Relaxed structures from a DFT study of interstitial Mo at the 30° Shockley partial in Si (Fd-3m)

They can include metastable forms and reference structures, such as a clean host or a free molecule. Learned potentials proposed many of the starting structures, and made any amorphous part.

The defect in the perfect supercell (MoSi576), relaxed in r2SCAN:
577
Lattice="20.0042 -18.8602 0 20.0042 18.8602 0 0 0 15.3993" pbc="T T T"
Si 20.005 -16.501 0
Si 22.228 -15.716 0
Si 15.559 -13.359 0
Si 22.227 -13.359 0
Si 17.782 -12.573 0
Si 24.45 -12.573 0.001
Si 11.114 -10.216 0
Si 17.781 -10.216 0
Si 24.444 -10.215 0.003
Si 13.336 -9.43 0
Si 20.004 -9.429 0
Si 26.664 -9.423 0.014
Si 13.336 -7.073 0
Si 20.005 -7.072 0
Si 26.674 -7.067 0.003
Si 8.891 -6.287 0
Si 15.559 -6.287 0
Si 22.227 -6.286 0
Si 28.899 -6.289 0.011
Si 8.891 -3.929 0
Si 15.559 -3.929 0
Si 22.227 -3.928 0
Si 28.891 -3.932 0.003
Si 35.568 -3.932 0.002
Si 4.446 -3.143 0
Si 11.114 -3.144 0
Si 17.782 -3.144 0
Si 24.449 -3.142 0
Si 31.109 -3.137 0.013
Si 4.446 -0.786 0
Si 11.114 -0.787 0
Si 17.782 -0.786 0
Si 24.449 -0.785 0
Si 31.116 -0.78 0.003
Si 37.787 -0.784 0
Si 0.001 0.002 0
Si 6.668 0 0
Si 13.337 -0.002 0.001
Si 20.004 0.001 0
Si 26.672 0 0
Si 33.341 0.001 0.001
Si 6.668 2.357 0
Si 13.337 2.355 0.001
Si 20.004 2.358 0
Si 26.672 2.358 0
Si 33.34 2.358 0
Si 8.891 3.141 0.001
Si 15.559 3.141 -0.001
Si 22.227 3.144 0
Si 28.895 3.145 0
Si 35.563 3.144 0
Si 8.896 5.499 0.002
Si 22.227 5.502 0
Si 28.895 5.502 0
Si 24.45 6.288 0
Si 31.118 6.287 0
Si 11.102 8.629 0.019
Si 24.451 8.645 0
Si 20.007 9.431 0
Si 26.673 9.431 0
Si 13.348 11.804 0.02
Si 20.007 11.789 0.001
Si 26.673 11.788 0
Si 22.229 12.574 0.001
Si 22.228 14.932 0
Si 17.784 15.719 0.001
Si 13.374 9.404 0.066
Si 18.893 -15.717 1.925
Si 18.893 -13.359 1.925
Si 25.564 -13.358 1.925
Si 14.448 -12.573 1.925
Si 21.115 -12.573 1.925
Si 14.448 -10.216 1.925
Si 21.113 -10.216 1.926
Si 27.786 -10.213 1.929
Si 10.003 -9.43 1.925
Si 16.67 -9.43 1.925
Si 23.334 -9.429 1.927
Si 30.005 -9.416 1.926
Si 10.003 -7.072 1.925
Si 16.67 -7.073 1.925
Si 23.337 -7.071 1.926
Si 30 -7.067 1.935
Si 12.225 -6.287 1.925
Si 18.893 -6.287 1.924
Si 25.559 -6.284 1.926
Si 32.216 -6.288 1.926
Si 5.557 -3.929 1.925
Si 12.225 -3.929 1.925
Si 18.893 -3.929 1.925
Si 25.559 -3.927 1.926
Si 32.228 -3.931 1.929
Si 7.78 -3.143 1.925
Si 14.448 -3.144 1.925
Si 21.115 -3.143 1.925
Si 27.782 -3.141 1.926
Si 34.451 -3.146 1.924
Si 1.113 -0.784 1.925
Si 7.78 -0.786 1.925
Si 14.448 -0.787 1.925
Si 21.116 -0.785 1.925
Si 27.783 -0.784 1.926
Si 34.452 -0.788 1.925
Si 3.335 0.001 1.925
Si 10.003 -0.001 1.925
Si 16.671 -0.001 1.925
Si 23.338 0.001 1.925
Si 30.005 0.004 1.927
Si 36.674 0 1.925
Si 3.335 2.359 1.925
Si 10.002 2.356 1.925
Si 16.671 2.357 1.925
Si 23.338 2.359 1.924
Si 30.006 2.361 1.926
Si 36.674 2.357 1.925
Si 5.558 3.145 1.925
Si 12.225 3.141 1.925
Si 18.892 3.145 1.924
Si 25.561 3.144 1.924
Si 32.229 3.144 1.925
Si 12.221 5.498 1.922
Si 18.892 5.503 1.923
Si 25.561 5.502 1.925
Si 32.229 5.502 1.925
Si 7.783 6.289 1.924
Si 14.448 6.269 1.925
Si 21.115 6.288 1.924
Si 27.784 6.288 1.925
Si 21.117 8.645 1.925
Si 27.785 8.645 1.925
Si 16.686 9.437 1.924
Si 23.34 9.431 1.925
Si 16.671 11.793 1.922
Si 23.34 11.789 1.926
Si 18.895 12.576 1.925
Si 25.562 12.574 1.925
Si 18.895 14.933 1.925
Si 21.118 15.718 1.925
Si 14.472 8.627 1.964
Si 20.005 -16.502 3.85
Si 22.227 -15.716 3.85
Si 15.559 -13.359 3.85
Si 22.228 -13.359 3.85
Si 17.782 -12.573 3.85
Si 24.45 -12.572 3.85
Si 11.114 -10.216 3.85
Si 17.78 -10.216 3.85
Si 13.336 -9.43 3.85
Si 13.336 -7.073 3.85
Si 20.003 -7.072 3.85
Si 8.892 -6.286 3.85
Si 15.559 -6.287 3.85
Si 8.892 -3.929 3.85
Si 15.559 -3.93 3.85
Si 22.226 -3.928 3.85
Si 11.114 -3.144 3.85
Si 17.782 -3.144 3.85
Si 4.446 -0.785 3.85
Si 17.782 -0.787 3.849
Si 24.449 -0.784 3.85
Si 37.786 -0.785 3.85
Si 0.001 0.001 3.85
Si 6.669 0.001 3.85
Si 20.004 0.001 3.85
Si 26.671 0.003 3.85
Si 33.34 0 3.85
Si 6.669 2.358 3.85
Si 20.004 2.359 3.849
Si 26.672 2.36 3.85
Si 33.34 2.357 3.85
Si 8.891 3.144 3.85
Si 22.227 3.144 3.849
Si 35.563 3.144 3.85
Si 22.227 5.502 3.849
Si 11.112 6.289 3.847
Si 17.782 6.287 3.849
Si 24.45 6.288 3.849
Si 31.118 6.287 3.85
Si 11.108 8.647 3.848
Si 24.451 8.645 3.85
Si 26.674 9.431 3.85
Si 13.332 11.793 3.848
Si 26.674 11.788 3.85
Si 15.557 12.575 3.847
Si 17.782 15.717 3.85
Si 24.448 -10.215 3.85
Si 20.002 -9.43 3.85
Si 26.67 -9.429 3.851
Si 26.669 -7.071 3.851
Si 22.225 -6.286 3.85
Si 28.89 -6.282 3.855
Si 28.893 -3.925 3.851
Si 35.563 -3.928 3.85
Si 4.447 -3.143 3.85
Si 24.448 -3.141 3.85
Si 31.116 -3.141 3.851
Si 11.114 -0.786 3.85
Si 31.117 -0.783 3.85
Si 13.337 -0.001 3.85
Si 13.336 2.357 3.85
Si 15.56 3.139 3.851
Si 28.894 3.146 3.85
Si 8.891 5.501 3.85
Si 15.561 5.496 3.853
Si 28.895 5.503 3.85
Si 17.787 8.645 3.853
Si 13.327 9.437 3.859
Si 20.009 9.432 3.851
Si 20.005 11.789 3.85
Si 22.228 12.574 3.85
Si 22.228 14.932 3.85
Si 18.893 -15.716 5.775
Si 18.893 -13.359 5.775
Si 25.561 -13.359 5.775
Si 14.447 -12.573 5.775
Si 21.116 -12.573 5.775
Si 14.447 -10.216 5.775
Si 21.114 -10.216 5.775
Si 27.781 -10.214 5.775
Si 10.003 -9.43 5.775
Si 16.669 -9.43 5.775
Si 23.336 -9.429 5.775
Si 30.003 -9.429 5.775
Si 10.003 -7.072 5.775
Si 16.67 -7.073 5.775
Si 23.336 -7.072 5.775
Si 30.005 -7.071 5.775
Si 12.226 -6.287 5.775
Si 18.892 -6.287 5.775
Si 25.557 -6.285 5.775
Si 32.227 -6.283 5.775
Si 5.558 -3.928 5.775
Si 12.225 -3.93 5.775
Si 18.892 -3.929 5.775
Si 25.559 -3.927 5.775
Si 32.227 -3.927 5.775
Si 7.781 -3.143 5.775
Si 14.448 -3.144 5.775
Si 21.114 -3.142 5.775
Si 27.782 -3.14 5.775
Si 34.451 -3.143 5.775
Si 1.112 -0.785 5.775
Si 7.78 -0.785 5.775
Si 14.448 -0.787 5.775
Si 21.115 -0.785 5.775
Si 27.782 -0.783 5.775
Si 34.452 -0.785 5.775
Si 3.334 0.001 5.775
Si 10.003 0 5.775
Si 16.671 -0.003 5.775
Si 23.337 0.002 5.775
Si 30.005 0.003 5.775
Si 36.675 0 5.775
Si 3.334 2.358 5.775
Si 10.002 2.358 5.775
Si 16.672 2.354 5.775
Si 23.338 2.359 5.775
Si 30.006 2.36 5.775
Si 36.675 2.358 5.775
Si 5.557 3.144 5.775
Si 12.225 3.145 5.775
Si 18.893 3.144 5.775
Si 25.56 3.145 5.775
Si 32.229 3.143 5.775
Si 12.223 5.503 5.775
Si 18.893 5.501 5.775
Si 25.56 5.502 5.775
Si 32.229 5.501 5.775
Si 7.779 6.288 5.775
Si 14.446 6.286 5.775
Si 21.116 6.287 5.775
Si 27.783 6.289 5.775
Si 14.448 8.645 5.774
Si 21.12 8.645 5.775
Si 27.785 8.646 5.775
Si 16.671 9.433 5.775
Si 23.342 9.431 5.775
Si 16.668 11.79 5.775
Si 23.34 11.789 5.775
Si 18.892 12.575 5.775
Si 25.563 12.574 5.775
Si 18.893 14.932 5.775
Si 21.116 15.717 5.775
Si 20.005 -16.502 7.7
Si 22.227 -15.716 7.7
Si 15.559 -13.359 7.7
Si 22.228 -13.359 7.7
Si 17.782 -12.573 7.7
Si 24.45 -12.572 7.7
Si 11.114 -10.216 7.7
Si 17.78 -10.216 7.699
Si 24.448 -10.215 7.699
Si 13.336 -9.43 7.7
Si 20.002 -9.43 7.699
Si 26.67 -9.429 7.699
Si 13.336 -7.073 7.7
Si 20.003 -7.072 7.7
Si 26.669 -7.071 7.698
Si 8.892 -6.286 7.7
Si 15.559 -6.287 7.7
Si 22.225 -6.286 7.699
Si 28.89 -6.283 7.695
Si 8.892 -3.929 7.7
Si 15.559 -3.93 7.7
Si 22.226 -3.928 7.699
Si 28.893 -3.926 7.698
Si 35.563 -3.928 7.699
Si 4.446 -3.143 7.699
Si 11.114 -3.144 7.699
Si 17.782 -3.144 7.7
Si 24.448 -3.141 7.699
Si 31.116 -3.141 7.699
Si 4.446 -0.785 7.7
Si 11.114 -0.786 7.699
Si 17.782 -0.787 7.7
Si 24.449 -0.784 7.699
Si 31.117 -0.784 7.699
Si 37.786 -0.785 7.7
Si 0.001 0.001 7.7
Si 6.669 0.001 7.7
Si 13.337 -0.001 7.699
Si 20.004 0.001 7.7
Si 26.671 0.003 7.699
Si 33.34 0 7.7
Si 6.669 2.358 7.7
Si 13.336 2.357 7.699
Si 20.004 2.359 7.7
Si 26.672 2.36 7.7
Si 33.34 2.357 7.7
Si 8.891 3.144 7.7
Si 15.56 3.139 7.698
Si 22.227 3.145 7.7
Si 28.894 3.146 7.699
Si 35.563 3.144 7.7
Si 8.891 5.501 7.699
Si 15.561 5.496 7.696
Si 22.227 5.502 7.7
Si 28.895 5.503 7.699
Si 11.113 6.289 7.702
Si 17.782 6.287 7.7
Si 24.449 6.288 7.7
Si 31.118 6.287 7.7
Si 11.108 8.647 7.701
Si 17.787 8.645 7.697
Si 24.452 8.645 7.7
Si 13.327 9.437 7.69
Si 20.009 9.432 7.698
Si 26.674 9.431 7.7
Si 13.332 11.793 7.701
Si 20.005 11.789 7.699
Si 26.674 11.788 7.7
Si 15.557 12.575 7.702
Si 22.228 12.574 7.699
Si 22.228 14.932 7.699
Si 17.782 15.718 7.7
Si 18.893 -15.717 9.624
Si 18.893 -13.359 9.624
Si 25.564 -13.357 9.625
Si 14.448 -12.573 9.624
Si 21.115 -12.573 9.624
Si 14.448 -10.216 9.625
Si 21.113 -10.216 9.624
Si 27.787 -10.213 9.621
Si 10.003 -9.43 9.625
Si 16.67 -9.43 9.625
Si 23.334 -9.429 9.622
Si 30.005 -9.417 9.624
Si 10.003 -7.072 9.625
Si 16.67 -7.073 9.625
Si 23.337 -7.071 9.624
Si 30 -7.067 9.615
Si 12.225 -6.287 9.625
Si 18.893 -6.287 9.625
Si 25.559 -6.284 9.623
Si 32.216 -6.289 9.624
Si 5.557 -3.929 9.624
Si 12.225 -3.929 9.624
Si 18.893 -3.93 9.625
Si 25.559 -3.927 9.623
Si 32.228 -3.932 9.621
Si 7.78 -3.143 9.624
Si 14.448 -3.144 9.624
Si 21.115 -3.143 9.625
Si 27.782 -3.141 9.623
Si 34.451 -3.146 9.625
Si 1.113 -0.784 9.624
Si 7.78 -0.786 9.624
Si 14.448 -0.787 9.624
Si 21.116 -0.785 9.625
Si 27.783 -0.784 9.624
Si 34.452 -0.788 9.624
Si 3.335 0.001 9.624
Si 10.003 -0.001 9.624
Si 16.671 -0.001 9.624
Si 23.338 0.001 9.625
Si 30.004 0.004 9.622
Si 36.674 0 9.625
Si 3.335 2.359 9.624
Si 10.002 2.356 9.624
Si 16.67 2.357 9.625
Si 23.338 2.359 9.625
Si 30.006 2.361 9.624
Si 36.674 2.357 9.624
Si 5.558 3.145 9.625
Si 12.225 3.141 9.624
Si 18.892 3.145 9.625
Si 25.561 3.144 9.625
Si 32.229 3.144 9.624
Si 12.221 5.498 9.627
Si 18.891 5.503 9.627
Si 25.561 5.502 9.625
Si 32.229 5.502 9.624
Si 7.783 6.289 9.625
Si 14.447 6.27 9.625
Si 21.115 6.288 9.625
Si 27.784 6.288 9.625
Si 14.472 8.627 9.585
Si 21.117 8.646 9.624
Si 27.785 8.645 9.625
Si 16.686 9.437 9.625
Si 23.34 9.431 9.624
Si 16.672 11.793 9.627
Si 23.34 11.789 9.624
Si 18.895 12.576 9.624
Si 25.562 12.574 9.624
Si 18.895 14.933 9.624
Si 21.117 15.718 9.624
Si 20.005 -16.501 11.549
Si 22.227 -15.716 11.549
Si 15.559 -13.359 11.549
Si 22.227 -13.359 11.549
Si 17.782 -12.573 11.549
Si 24.45 -12.573 11.549
Si 11.114 -10.216 11.549
Si 17.782 -10.216 11.549
Si 24.444 -10.215 11.547
Si 13.336 -9.43 11.549
Si 20.004 -9.429 11.55
Si 26.664 -9.423 11.536
Si 13.336 -7.073 11.549
Si 20.005 -7.072 11.55
Si 26.674 -7.067 11.547
Si 8.891 -6.287 11.549
Si 15.559 -6.287 11.549
Si 22.227 -6.286 11.55
Si 28.899 -6.289 11.539
Si 8.891 -3.929 11.549
Si 15.559 -3.929 11.549
Si 22.227 -3.928 11.549
Si 28.891 -3.932 11.547
Si 35.568 -3.932 11.548
Si 4.446 -3.143 11.549
Si 11.114 -3.144 11.549
Si 17.782 -3.144 11.549
Si 24.449 -3.142 11.549
Si 31.109 -3.137 11.536
Si 4.446 -0.786 11.549
Si 11.114 -0.787 11.549
Si 17.782 -0.786 11.549
Si 24.449 -0.785 11.549
Si 31.116 -0.78 11.547
Si 37.787 -0.784 11.549
Si 0.001 0.002 11.549
Si 6.668 0 11.549
Si 13.337 -0.002 11.549
Si 20.004 0.001 11.549
Si 26.672 0 11.55
Si 33.341 0 11.549
Si 6.668 2.357 11.549
Si 13.337 2.355 11.548
Si 20.004 2.358 11.55
Si 26.672 2.358 11.55
Si 33.34 2.358 11.549
Si 8.891 3.141 11.549
Si 15.559 3.141 11.55
Si 22.227 3.144 11.55
Si 28.895 3.145 11.55
Si 35.563 3.144 11.549
Si 8.896 5.499 11.548
Si 22.227 5.502 11.55
Si 28.895 5.502 11.55
Si 24.45 6.288 11.549
Si 31.118 6.287 11.549
Si 11.102 8.628 11.53
Si 24.451 8.645 11.549
Si 13.374 9.404 11.483
Si 20.007 9.431 11.55
Si 26.673 9.431 11.549
Si 13.348 11.804 11.53
Si 20.007 11.789 11.548
Si 26.673 11.788 11.549
Si 22.229 12.575 11.549
Si 22.228 14.932 11.549
Si 17.784 15.719 11.549
Si 15.558 5.499 11.555
Si 11.12 6.281 11.559
Si 17.779 6.289 11.552
Si 17.784 8.647 11.555
Si 15.567 12.571 11.56
Si 18.894 -15.715 13.475
Si 18.894 -13.358 13.474
Si 25.558 -13.363 13.474
Si 14.448 -12.573 13.474
Si 21.117 -12.572 13.474
Si 14.448 -10.216 13.474
Si 21.116 -10.215 13.474
Si 27.736 -10.231 13.475
Si 29.93 -9.457 13.474
Si 10.002 -9.43 13.474
Si 16.67 -9.43 13.474
Si 23.338 -9.428 13.474
Si 10.002 -7.072 13.474
Si 16.67 -7.072 13.474
Si 23.341 -7.071 13.474
Si 29.985 -7.055 13.474
Si 12.225 -6.287 13.474
Si 18.893 -6.286 13.474
Si 25.564 -6.285 13.474
Si 32.23 -6.205 13.474
Si 5.557 -3.929 13.474
Si 12.225 -3.929 13.474
Si 18.893 -3.929 13.474
Si 25.561 -3.928 13.474
Si 32.23 -3.878 13.474
Si 7.78 -3.144 13.474
Si 14.448 -3.144 13.474
Si 21.115 -3.142 13.474
Si 27.784 -3.146 13.474
Si 34.468 -3.136 13.474
Si 1.112 -0.785 13.474
Si 7.779 -0.787 13.474
Si 14.448 -0.787 13.474
Si 21.115 -0.785 13.474
Si 27.784 -0.788 13.474
Si 34.456 -0.779 13.474
Si 3.335 0 13.474
Si 10.002 -0.002 13.474
Si 16.671 -0.001 13.474
Si 23.338 0.001 13.474
Si 30.005 0.001 13.474
Si 36.678 0.004 13.474
Si 3.333 2.357 13.474
Si 10.001 2.355 13.474
Si 16.671 2.355 13.474
Si 23.338 2.358 13.474
Si 30.006 2.358 13.474
Si 36.676 2.36 13.474
Si 5.556 3.141 13.474
Si 12.225 3.135 13.474
Si 18.892 3.144 13.474
Si 25.561 3.144 13.474
Si 32.229 3.143 13.474
Si 12.225 5.487 13.475
Si 18.893 5.502 13.474
Si 25.561 5.502 13.474
Si 32.229 5.501 13.474
Si 7.78 6.271 13.475
Si 14.436 6.282 13.475
Si 21.116 6.288 13.474
Si 27.783 6.288 13.474
Si 14.47 8.629 13.474
Si 21.118 8.646 13.474
Si 27.784 8.645 13.474
Si 16.672 9.444 13.475
Si 23.34 9.431 13.474
Mo 12.225 10.216 13.474
Si 16.683 11.793 13.474
Si 23.339 11.788 13.474
Si 18.901 12.577 13.474
Si 25.562 12.574 13.474
Si 18.895 14.934 13.474
Si 21.117 15.718 13.474
Si 15.558 5.498 15.394
Si 11.119 6.281 15.39
Si 17.779 6.289 15.397
Si 17.784 8.647 15.394
Si 15.566 12.571 15.389
